Relaxed surfaces of CoPt (P4/mmm)

Miller indices refer to the conventional cell with roughly a = 2.7 Å, c = 3.7 Å. A slab's termination, or an adsorbate's site, needn't be the most stable one. Unless it was free, the lattice is the bulk crystal's, which may come from another functional.

A (101) slab with C added as an adsorbate (CCo16Pt16, net moment 37.9 μB), relaxed in r2SCAN with the first 16 atoms held:
33
Lattice="5.3508 4.5915 0 -5.3508 4.5915 0 0 0 20.7429" pbc="T T F"
Pt -1.338 2.301 5.859
Pt 1.338 2.301 5.859
Pt -1.338 6.892 5.859
Pt 1.338 6.892 5.859
Co -2.675 4.54 5.95
Co 0 4.54 5.95
Co 2.675 4.54 5.95
Co 0 9.131 5.95
Co -2.675 2.977 8.025
Co 0 2.977 8.025
Co 2.675 2.977 8.025
Pt -4.013 5.287 8.031
Pt -1.338 5.287 8.031
Pt 1.338 5.287 8.031
Pt 4.013 5.287 8.031
Co 0 7.568 8.025
Co 0 1.51 10.212
Pt -4.015 3.77 10.201
Pt -1.333 3.819 10.227
Pt 1.333 3.819 10.227
Pt 4.015 3.77 10.201
Co -2.678 6.089 10.229
Co 0 6.108 10.156
Co 2.678 6.089 10.229
Co -2.696 4.532 12.316
Co 2.696 4.532 12.316
Co 0 9.176 12.271
Pt -1.327 2.182 12.369
Pt 1.327 2.182 12.369
Co 0 4.446 12.381
Pt -1.384 6.84 12.461
Pt 1.384 6.84 12.461
C 0 5.897 13.406

A (101) slab with CH3 added as an adsorbate (CCo16H3Pt16, net moment 39.6 μB), relaxed in r2SCAN with the first 16 atoms held:
36
Lattice="5.3508 4.5915 0 -5.3508 4.5915 0 0 0 20.7429" pbc="T T F"
Pt -1.338 2.301 5.859
Pt 1.338 2.301 5.859
Pt -1.338 6.892 5.859
Pt 1.338 6.892 5.859
Co -2.675 4.54 5.95
Co 0 4.54 5.95
Co 2.675 4.54 5.95
Co 0 9.131 5.95
Co -2.675 2.977 8.025
Co 0 2.977 8.025
Co 2.675 2.977 8.025
Pt -4.013 5.287 8.031
Pt -1.338 5.287 8.031
Pt 1.338 5.287 8.031
Pt 4.013 5.287 8.031
Co 0 7.568 8.025
Co -0.009 1.509 10.205
Pt -4.006 3.801 10.203
Pt -1.334 3.813 10.221
Pt 1.339 3.798 10.201
Pt 4.013 3.775 10.23
Co -2.671 6.109 10.213
Co -0.002 6.109 10.213
Co 2.684 6.114 10.203
Co 0.072 4.54 12.324
Co 2.667 4.525 12.306
Co 0.032 9.123 12.303
Pt -1.324 2.144 12.358
Pt 1.33 2.186 12.359
Co -2.679 4.527 12.351
Pt -1.322 6.776 12.446
Pt 1.377 6.794 12.367
C -1.311 5.381 14.094
H -2.173 4.708 14.295
H -0.409 4.788 14.339
H -1.371 6.155 14.865

A (101) slab with CH3 added as an adsorbate (CCo16H3Pt16, net moment 39.5 μB), relaxed in r2SCAN with the first 16 atoms held:
36
Lattice="5.3508 4.5915 0 -5.3508 4.5915 0 0 0 20.7429" pbc="T T F"
Pt -1.338 2.301 5.859
Pt 1.338 2.301 5.859
Pt -1.338 6.892 5.859
Pt 1.338 6.892 5.859
Co -2.675 4.54 5.95
Co 0 4.54 5.95
Co 2.675 4.54 5.95
Co 0 9.131 5.95
Co -2.675 2.977 8.025
Co 0 2.977 8.025
Co 2.675 2.977 8.025
Pt -4.013 5.287 8.031
Pt -1.338 5.287 8.031
Pt 1.338 5.287 8.031
Pt 4.013 5.287 8.031
Co 0 7.568 8.025
Co 0 1.517 10.217
Pt -4.013 3.822 10.24
Pt -1.342 3.794 10.195
Pt 1.338 3.768 10.217
Pt 4.018 3.794 10.195
Co -2.676 6.108 10.217
Co 0.017 6.102 10.214
Co 2.658 6.102 10.214
Co -2.613 4.546 12.348
Co -0.036 4.532 12.294
Co 2.711 4.532 12.294
Co 5.288 4.546 12.348
Pt -1.367 2.204 12.361
Pt 1.338 2.193 12.447
Pt 1.338 6.732 12.36
Pt -1.308 6.795 12.361
C -4.013 5.377 14.07
H -4.897 4.733 14.272
H -3.129 4.733 14.272
H 1.338 1.521 14.879
